Relaxed structures: Fd-3m LaRu2(100) on R3m NiS(11-20)

3 cells of LaRu2(100) on 5 of NiS(11-20), with [001] along [1-105]; the film is strained by +1.0% and −4.0% in the plane and +3.5% along its normal. The learned potential PET-MAD placed the film on the substrate, for up to three pairs of terminations. DFT then relaxed up to 6 Å on each side of the interface, with the rest of the substrate held and the rest of the film rigid, and the same atoms of each slab alone.

The interface (21 La, 45 Ni, 42 Ru and 45 S atoms), relaxed in r2SCAN+rVV10:
153
Lattice="-5.196 -5.4683 0 10.3921 -5.4683 0 0 0 40.32" pbc="T T F"
S 5.253 -10.03 6.713
S -2.022 -4.561 6.713
S 1.096 -4.561 6.713
S 4.214 -4.561 6.713
S 7.331 -4.561 6.713
Ni -3.618 -6.003 7.473
Ni -0.5 -6.003 7.473
Ni 2.617 -6.003 7.473
Ni 5.735 -6.003 7.473
Ni 8.853 -6.003 7.473
Ni 3.773 -9.172 8.098
Ni -3.502 -3.703 8.098
Ni -0.384 -3.703 8.098
Ni 2.734 -3.703 8.098
Ni 5.851 -3.703 8.098
S 1.038 -7.117 8.423
S 4.156 -7.117 8.423
S 7.273 -7.117 8.423
S -0.001 -1.649 8.423
S 3.116 -1.648 8.423
S 3.642 -9.992 10.111
S -3.632 -4.524 10.111
S -0.515 -4.524 10.111
S 2.603 -4.524 10.111
S 5.721 -4.524 10.111
Ni -2.112 -6.188 10.447
Ni 1.006 -6.188 10.447
Ni 4.123 -6.188 10.447
Ni 7.241 -6.188 10.447
Ni -0.033 -0.72 10.447
Ni 5.193 -9.497 11.679
S -0.593 -7.308 11.679
S 2.525 -7.308 11.679
S 5.643 -7.308 11.679
Ni -2.082 -4.029 11.679
Ni 1.036 -4.029 11.679
Ni 4.153 -4.029 11.679
Ni 7.271 -4.029 11.679
S -1.632 -1.84 11.679
S 1.486 -1.84 11.679
Ni -2.082 -6.188 12.925
Ni 1.036 -6.188 12.925
Ni 4.153 -6.188 12.925
Ni 7.271 -6.188 12.925
Ni -0.003 -0.72 12.925
S 3.564 -10.017 13.272
S -3.71 -4.548 13.272
S -0.593 -4.548 13.272
S 2.525 -4.548 13.272
S 5.643 -4.548 13.272
S -1.614 -7.342 14.741
S 4.609 -7.317 14.802
S 7.704 -7.345 14.77
S 1.501 -7.242 14.87
S 0.431 -1.709 14.875
Ni 2.023 -3.419 15.137
Ni 3.119 -8.915 15.164
Ni 6.204 -8.924 15.193
Ni -0.982 -3.42 15.173
Ni 5.198 -3.435 15.151
Ni 2.093 -1.196 16.203
Ni 6.276 -6.777 16.346
Ni 3.146 -6.728 16.335
Ni -1.088 -1.227 16.318
Ni 0 -6.775 16.422
S 3.486 -4.564 16.431
S 6.629 -4.566 16.451
S -2.668 -4.516 16.508
S 0.429 -4.544 16.537
S 4.55 -10.042 16.613
Ni 2.98 -8.86 17.64
Ni 4.992 -3.529 17.645
Ni 2.02 -3.394 17.599
Ni 6.233 -8.854 17.746
Ni -0.977 -3.351 17.691
S -1.718 -7.166 17.82
S 4.661 -7.179 17.954
S 7.9 -7.19 17.971
S 1.332 -7.503 18.276
Ni -2.517 -5.281 18.656
Ni 7.311 -5.542 19.285
Ni 4.862 -5.576 19.385
S 0.828 -2.7 19.379
S 6.401 -9.432 20.016
Ni 0.843 -0.642 20.026
Ni 1.047 -6.313 20.065
S -0.895 -5.38 20.302
S 2.931 -5.355 20.367
La 3.587 -8.177 20.532
S 9.129 -5.465 20.452
La 3.597 -2.627 20.475
S 6.132 -4.336 20.629
La -1.609 -2.712 20.732
Ru 4.833 -5.578 22.108
Ru -2.83 -5.49 22.059
Ru 7.528 -5.454 22.195
Ru 10.223 -5.506 22.446
Ru 2.248 -5.559 22.491
Ru -0.221 -5.525 22.45
La 6.188 -8.201 22.977
La 1.073 -2.744 22.966
La 0.915 -8.265 23.125
Ru 8.886 -6.971 24.037
Ru -1.635 -6.928 24.033
Ru -1.58 -3.957 24.047
Ru 3.539 -9.482 24.063
Ru 3.572 -7.023 24.085
Ru 3.569 -4.029 24.103
La 6.183 -5.503 25.125
La -4.116 -5.407 25.175
La 0.986 -5.456 25.33
Ru 2.258 -8.265 26.13
Ru 5.018 -8.154 26.095
Ru 7.482 -8.18 26.074
Ru 4.935 -2.785 26.148
Ru -0.185 -2.672 26.107
Ru 2.28 -2.681 26.085
La -1.596 -5.453 27.154
La 3.6 -5.453 27.154
La 8.796 -5.453 27.154
Ru 6.222 -9.573 28.133
Ru 1.019 -6.855 28.122
Ru 6.215 -6.855 28.122
Ru 1.026 -4.105 28.133
Ru 6.222 -4.105 28.133
Ru 1.019 -1.387 28.122
La 3.632 -8.198 29.155
La -1.564 -2.729 29.155
La 3.632 -2.729 29.155
Ru -0.124 -5.476 30.112
Ru 5.072 -5.476 30.112
Ru 10.268 -5.476 30.112
Ru -2.878 -5.472 30.171
Ru 2.318 -5.472 30.171
Ru 7.514 -5.472 30.171
La 1.064 -8.21 31.092
La 6.26 -8.21 31.092
La 1.064 -2.741 31.092
Ru 3.652 -9.743 32.135
Ru -1.543 -6.684 32.137
Ru 3.653 -6.684 32.137
Ru 8.849 -6.684 32.137
Ru -1.544 -4.275 32.135
Ru 3.652 -4.275 32.135
La -4.209 -5.479 33.632
La 0.987 -5.479 33.632
La 6.183 -5.479 33.632
Ru 2.482 -8.216 33.67
Ru 5.164 -8.213 33.693
Ru 7.678 -8.216 33.67
Ru -0.032 -2.745 33.693
Ru 2.482 -2.748 33.67
Ru 5.164 -2.745 33.693

The strained slab of Fd-3m LaRu2(100) alone (21 La and 42 Ru atoms), relaxed in r2SCAN+rVV10:
63
Lattice="-5.196 -5.4683 0 10.3921 -5.4683 0 0 0 26.88" pbc="T T F"
La 3.753 -6.267 6.833
La -1.462 -3.241 7.437
La 3.669 -2.016 7.378
Ru 7.707 -5.715 8.489
Ru 10.094 -5.687 8.477
Ru -0.156 -5.474 8.501
Ru 2.428 -5.038 8.49
Ru -3.085 -5.465 8.601
Ru 5.263 -5.209 8.62
La 5.886 -8.314 9.224
La 1.428 -8.147 9.191
La 1.076 -2.723 9.614
Ru 3.658 -6.859 10.212
Ru 3.616 -9.654 10.333
Ru 8.611 -7.165 10.329
Ru 3.81 -3.814 10.322
Ru -1.454 -6.808 10.412
Ru -1.613 -4.169 10.384
La 1.127 -5.466 11.403
La 6.232 -5.473 11.403
La -4.242 -5.505 11.468
Ru 2.419 -8.197 12.303
Ru 4.905 -8.183 12.345
Ru 7.46 -8.182 12.36
Ru 5.101 -2.736 12.363
Ru -0.277 -2.793 12.459
Ru 2.417 -2.763 12.458
La -1.576 -5.493 13.392
La 3.619 -5.493 13.392
La 8.816 -5.493 13.392
Ru 6.242 -9.613 14.37
Ru 1.039 -6.895 14.36
Ru 6.235 -6.895 14.36
Ru 1.046 -4.144 14.37
Ru 6.242 -4.144 14.37
Ru 1.039 -1.426 14.36
La 3.652 -8.237 15.393
La -1.544 -2.769 15.393
La 3.652 -2.769 15.393
Ru -0.104 -5.515 16.35
Ru 5.092 -5.515 16.35
Ru 10.288 -5.515 16.35
Ru -2.859 -5.512 16.408
Ru 2.337 -5.512 16.408
Ru 7.534 -5.512 16.408
La 1.084 -8.249 17.329
La 6.28 -8.249 17.329
La 1.084 -2.781 17.329
Ru 3.672 -9.783 18.372
Ru -1.523 -6.724 18.374
Ru 3.673 -6.724 18.374
Ru 8.869 -6.724 18.374
Ru -1.524 -4.315 18.372
Ru 3.672 -4.315 18.372
Ru 2.501 -8.256 19.908
Ru 5.184 -8.253 19.93
Ru 7.697 -8.256 19.908
La -4.189 -5.518 19.869
La 1.007 -5.518 19.869
La 6.203 -5.518 19.869
Ru -0.012 -2.784 19.93
Ru 2.501 -2.788 19.908
Ru 5.184 -2.784 19.93

The interface (21 La, 45 Ni, 42 Ru and 45 S atoms), relaxed in r2SCAN+rVV10:
153
Lattice="-5.196 -5.4683 0 10.3921 -5.4683 0 0 0 40.96" pbc="T T F"
S 5.253 -10.03 6.706
S -2.022 -4.561 6.706
S 1.096 -4.561 6.706
S 4.214 -4.561 6.706
S 7.331 -4.561 6.706
Ni -3.618 -6.003 7.466
Ni -0.5 -6.003 7.466
Ni 2.617 -6.003 7.466
Ni 5.735 -6.003 7.466
Ni 8.853 -6.003 7.466
Ni 3.773 -9.172 8.091
Ni -3.502 -3.703 8.091
Ni -0.384 -3.703 8.091
Ni 2.734 -3.703 8.091
Ni 5.851 -3.703 8.091
S 1.038 -7.117 8.416
S 4.156 -7.117 8.416
S 7.273 -7.117 8.416
S -0.001 -1.649 8.416
S 3.116 -1.648 8.416
S 3.642 -9.992 10.104
S -3.632 -4.524 10.104
S -0.515 -4.524 10.104
S 2.603 -4.524 10.104
S 5.721 -4.524 10.104
Ni -2.112 -6.188 10.44
Ni 1.006 -6.188 10.44
Ni 4.123 -6.188 10.44
Ni 7.241 -6.188 10.44
Ni -0.033 -0.72 10.44
Ni 5.193 -9.497 11.672
S -0.593 -7.308 11.672
S 2.525 -7.308 11.672
S 5.643 -7.308 11.672
Ni -2.082 -4.029 11.672
Ni 1.036 -4.029 11.672
Ni 4.153 -4.029 11.672
Ni 7.271 -4.029 11.672
S -1.632 -1.84 11.672
S 1.486 -1.84 11.672
Ni -2.082 -6.188 12.919
Ni 1.036 -6.188 12.919
Ni 4.153 -6.188 12.919
Ni 7.271 -6.188 12.919
Ni -0.003 -0.72 12.919
S 3.564 -10.017 13.265
S -3.71 -4.548 13.265
S -0.593 -4.548 13.265
S 2.525 -4.548 13.265
S 5.643 -4.548 13.265
S 1.485 -7.385 14.726
S 7.733 -7.347 14.751
S 0.439 -1.826 14.792
S -1.622 -7.215 14.882
S 4.6 -7.196 14.904
Ni -1.069 -3.43 15.139
Ni 3.159 -8.901 15.169
Ni 6.18 -8.9 15.17
Ni 2.129 -3.439 15.155
Ni 5.125 -3.44 15.151
Ni 3.016 -6.761 16.324
Ni 0.071 -6.718 16.257
Ni 6.288 -6.706 16.26
Ni -1.052 -1.281 16.345
Ni 2.055 -1.24 16.342
S 6.642 -4.561 16.395
S 0.394 -4.535 16.359
S -2.731 -4.566 16.499
S 4.537 -9.989 16.564
S 3.486 -4.63 16.594
Ni 5.214 -3.457 17.623
Ni 1.887 -3.448 17.628
Ni 2.953 -8.925 17.75
Ni 6.185 -8.873 17.696
Ni -1.141 -3.382 17.658
S 1.487 -7.25 17.934
S 7.714 -7.156 17.929
S 0.537 -1.658 17.948
S 3.585 -2.412 18.577
S 4.582 -7.829 18.813
Ni 1.153 -5.565 19.195
Ni 8.032 -5.489 19.333
Ni -4.95 -5.524 19.385
S -0.711 -4.557 19.495
Ni -1.241 -6.592 20.201
Ru 4.418 -3.746 20.226
S 2.791 -5.216 20.403
Ni 4.537 -6.459 20.513
S 6.207 -5.131 20.457
Ru 4.142 -9.14 20.582
La 7.125 -8.232 20.607
La 1.161 -2.777 20.689
S -3.187 -5.588 20.886
S 9.171 -6.059 21.119
La 1.762 -7.81 21.278
Ru -0.901 -4.776 21.904
Ru 5.564 -10.489 22.53
Ru 3.197 -5.029 22.599
Ru 5.729 -4.883 22.658
Ru 8.312 -4.787 23.01
Ru 0.945 -4.903 23.294
La 4.077 -2.17 23.317
Ru -2.688 -4.675 23.437
La 4.552 -7.592 23.546
La -0.875 -2.008 23.808
Ru 1.654 -8.966 24.556
Ru 1.746 -6.638 24.821
Ru 6.86 -6.074 24.907
Ru 1.778 -3.349 24.876
Ru 6.986 -8.593 25.015
Ru -3.456 -6.31 24.982
La 4.395 -10.231 25.863
La -0.748 -4.887 25.918
La 4.346 -4.823 25.855
Ru 3.042 -7.548 26.861
Ru 8.238 -7.548 26.861
Ru 3.042 -2.08 26.861
Ru 0.462 -7.533 26.975
Ru 5.658 -7.533 26.975
Ru 0.462 -2.064 26.975
La -3.337 -4.807 27.925
La 1.859 -4.807 27.925
La 7.055 -4.807 27.925
Ru 4.44 -8.874 28.893
Ru -0.763 -6.156 28.904
Ru 4.433 -6.156 28.904
Ru 9.629 -6.156 28.904
Ru -0.756 -3.406 28.893
Ru 4.44 -3.406 28.893
La 1.814 -7.534 29.889
La 7.01 -7.534 29.889
La 1.814 -2.065 29.889
Ru 5.659 -10.256 30.889
Ru -1.976 -4.795 30.868
Ru 0.463 -4.787 30.889
Ru 3.22 -4.795 30.868
Ru 5.659 -4.787 30.889
Ru 8.416 -4.795 30.868
La -0.832 -7.525 31.975
La 4.364 -7.525 31.975
La -0.832 -2.056 31.975
Ru 1.813 -9.03 32.822
Ru -3.38 -5.994 32.819
Ru 1.816 -5.994 32.819
Ru 7.012 -5.994 32.819
Ru -3.383 -3.561 32.822
Ru 1.813 -3.561 32.822
La 4.377 -10.257 34.095
La -0.819 -4.789 34.095
La 4.377 -4.789 34.095
Ru 0.927 -7.506 34.381
Ru 6.122 -7.506 34.381
Ru 0.927 -2.038 34.381

The strained slab of Fd-3m LaRu2(100) alone (21 La and 42 Ru atoms), relaxed in r2SCAN+rVV10:
63
Lattice="-5.196 -5.4683 0 10.3921 -5.4683 0 0 0 26.88" pbc="T T F"
Ru 3.788 -2.971 6.904
Ru 3.879 -9.404 6.967
La 1.467 -2.258 7
Ru -1.129 -5.89 7.095
La 1.562 -7.424 7.177
La 6.417 -7.56 7.347
Ru 5.402 -10.275 8.52
Ru 0.415 -4.833 8.536
Ru 2.765 -4.809 8.532
Ru 5.2 -4.845 8.479
Ru 7.553 -4.827 8.538
Ru -2.643 -4.85 8.56
La -1.133 -2.102 9.415
La 3.967 -7.598 9.519
La -1.157 -7.551 9.564
Ru 6.643 -6.378 10.389
Ru 1.382 -3.355 10.443
Ru 1.447 -8.918 10.465
Ru 6.672 -8.856 10.45
Ru 1.45 -6.319 10.472
Ru 1.397 -0.853 10.454
La -1.119 -4.872 11.513
La 4.064 -4.896 11.505
La 9.254 -4.911 11.492
Ru 2.7 -7.663 12.453
Ru 7.896 -7.663 12.453
Ru 2.7 -2.195 12.453
Ru 0.12 -7.648 12.567
Ru 5.316 -7.648 12.567
Ru 0.12 -2.179 12.567
La -3.679 -4.923 13.517
La 1.518 -4.923 13.517
La 6.714 -4.923 13.517
Ru 4.098 -8.989 14.484
Ru -1.105 -6.271 14.495
Ru 4.091 -6.271 14.495
Ru 9.287 -6.271 14.495
Ru -1.098 -3.521 14.484
Ru 4.098 -3.521 14.484
La 1.472 -7.649 15.481
La 6.668 -7.649 15.481
La 1.472 -2.18 15.481
Ru 5.318 -10.371 16.481
Ru -2.317 -4.91 16.459
Ru 0.122 -4.902 16.481
Ru 2.879 -4.91 16.459
Ru 5.318 -4.902 16.481
Ru 8.075 -4.91 16.459
La 4.023 -7.64 17.566
La -1.173 -2.171 17.566
La 4.023 -2.171 17.566
Ru 6.667 -9.145 18.413
Ru -3.722 -6.109 18.41
Ru 1.474 -6.109 18.41
Ru 6.67 -6.109 18.41
Ru 1.471 -3.676 18.413
Ru 6.667 -3.676 18.413
La -1.161 -4.904 19.686
La 4.035 -4.904 19.686
La 9.231 -4.904 19.686
Ru 0.585 -7.622 19.972
Ru 5.781 -7.622 19.972
Ru 0.585 -2.153 19.972

The interface (21 La, 45 Ni, 42 Ru and 45 S atoms), relaxed in r2SCAN+rVV10:
153
Lattice="-5.196 -5.4683 0 10.3921 -5.4683 0 0 0 40.32" pbc="T T F"
S -4.088 -4.793 6.795
S -0.97 -4.793 6.795
S 2.148 -4.793 6.795
S 5.265 -4.793 6.795
S 8.383 -4.793 6.795
Ni -2.564 -6.23 7.428
Ni 0.554 -6.23 7.428
Ni 3.672 -6.23 7.428
Ni 6.789 -6.23 7.428
Ni -0.485 -0.761 7.428
S -1.021 -7.402 8.348
S 2.096 -7.402 8.348
S 5.214 -7.402 8.348
S 8.332 -7.402 8.348
S 1.057 -1.934 8.348
Ni 5.075 -9.557 8.55
Ni -2.199 -4.088 8.55
Ni 0.918 -4.088 8.55
Ni 4.036 -4.088 8.55
Ni 7.154 -4.088 8.55
Ni -2.069 -6.136 9.892
Ni 1.048 -6.136 9.892
Ni 4.166 -6.136 9.892
Ni 7.283 -6.136 9.892
Ni 0.009 -0.667 9.892
S 3.538 -9.99 10.114
S -3.736 -4.522 10.114
S -0.619 -4.522 10.114
S 2.499 -4.522 10.114
S 5.616 -4.522 10.114
S -1.632 -7.282 11.697
S 1.486 -7.282 11.697
S 4.603 -7.282 11.697
S 7.721 -7.282 11.697
S 0.447 -1.814 11.697
Ni 3.114 -8.922 12.043
Ni 6.232 -8.922 12.043
Ni -1.043 -3.454 12.043
Ni 2.075 -3.454 12.043
Ni 5.193 -3.454 12.043
S 4.603 -10.042 13.29
Ni -0.004 -6.763 13.29
Ni 3.114 -6.763 13.29
Ni 6.232 -6.763 13.29
S -2.671 -4.574 13.29
S 0.446 -4.574 13.29
S 3.564 -4.574 13.29
S 6.682 -4.574 13.29
Ni -1.043 -1.295 13.29
Ni 2.075 -1.295 13.29
Ni 3.114 -8.922 14.537
Ni 6.232 -8.922 14.537
Ni -1.043 -3.454 14.537
Ni 2.075 -3.454 14.537
Ni 5.193 -3.454 14.537
S 4.635 -7.273 14.822
S -1.626 -7.277 14.859
S 1.5 -7.307 14.905
S 7.722 -7.294 14.948
S 0.434 -1.811 14.912
S 2.582 -4.741 16.285
S 8.682 -4.628 16.412
Ni 4.36 -6.027 16.539
S -3.732 -4.563 16.465
S -0.632 -4.465 16.515
Ni -2.078 -6.112 16.693
S 5.75 -4.353 16.69
Ni 1.004 -6.172 16.825
Ni -0.077 -0.672 16.936
Ni 7.173 -6.111 16.98
Ni 1.18 -3.905 17.616
Ni 5.027 -9.343 17.661
Ni 3.921 -4.005 17.819
S -0.67 -7.386 17.931
S 5.441 -7.306 17.928
S 1.534 -1.834 17.898
Ni 2.364 -9.271 18.043
Ni -2.194 -3.973 17.974
S 8.597 -7.283 18.377
S 2.258 -7.119 18.421
Ni 4.046 -6.194 19.141
Ni -2.017 -6.224 19.159
Ni 1.841 -5.255 19.559
Ni 4.801 -10.493 19.719
Ni 7.766 -5.802 19.73
S -3.485 -4.918 19.992
S -0.359 -5.008 20.097
S 5.664 -5.133 20.172
La 0.349 -2.211 20.433
S 3.22 -9.254 20.588
La 0.444 -7.796 20.59
S 2.903 -3.709 20.611
La 5.904 -7.885 20.773
Ru 1.655 -5.065 22.142
Ru 4.335 -4.923 22.063
Ru 6.982 -5.08 22.205
Ru 9.59 -5.049 22.244
Ru -0.917 -5.072 22.317
Ru -3.329 -5.044 22.281
La 3.075 -7.578 23.002
La 2.919 -2.269 23.129
La -2.028 -2.247 23.169
Ru 5.609 -3.547 23.928
Ru 5.662 -9.007 23.988
Ru 0.354 -6.549 24.01
Ru 5.741 -6.475 23.967
Ru 0.412 -3.595 24.088
Ru 0.457 -0.978 24.104
La 3.041 -4.997 25.084
La 8.249 -4.925 25.142
La -2.173 -5.001 25.288
Ru 1.771 -7.697 26.064
Ru 4.289 -7.706 26.076
Ru 6.903 -7.69 26.093
Ru 1.736 -2.327 26.143
Ru 4.334 -2.322 26.123
Ru -0.89 -2.227 26.148
La -4.742 -4.997 27.118
La 0.454 -4.997 27.118
La 5.65 -4.997 27.118
Ru 3.034 -9.064 28.085
Ru -2.169 -6.346 28.096
Ru 3.027 -6.346 28.096
Ru 8.223 -6.346 28.096
Ru -2.162 -3.596 28.085
Ru 3.034 -3.596 28.085
La 0.422 -7.721 29.119
La 5.618 -7.721 29.119
La 0.422 -2.253 29.119
Ru -3.46 -4.979 30.134
Ru -1.018 -4.975 30.076
Ru 1.736 -4.979 30.134
Ru 4.178 -4.975 30.076
Ru 6.932 -4.979 30.134
Ru 9.374 -4.975 30.076
La 2.989 -7.709 31.055
La 8.186 -7.709 31.055
La 2.99 -2.241 31.055
Ru 5.597 -9.235 32.1
Ru 0.402 -6.176 32.098
Ru 5.598 -6.176 32.098
Ru 0.4 -3.766 32.1
Ru 5.597 -3.766 32.1
Ru 0.402 -0.708 32.098
Ru 1.572 -7.703 33.634
Ru 6.768 -7.703 33.634
La -2.13 -4.972 33.595
La 3.066 -4.972 33.595
La 8.262 -4.972 33.595
Ru 1.572 -2.234 33.634
Ru 4.085 -7.706 33.656
Ru -1.111 -2.238 33.656
Ru 4.085 -2.238 33.656
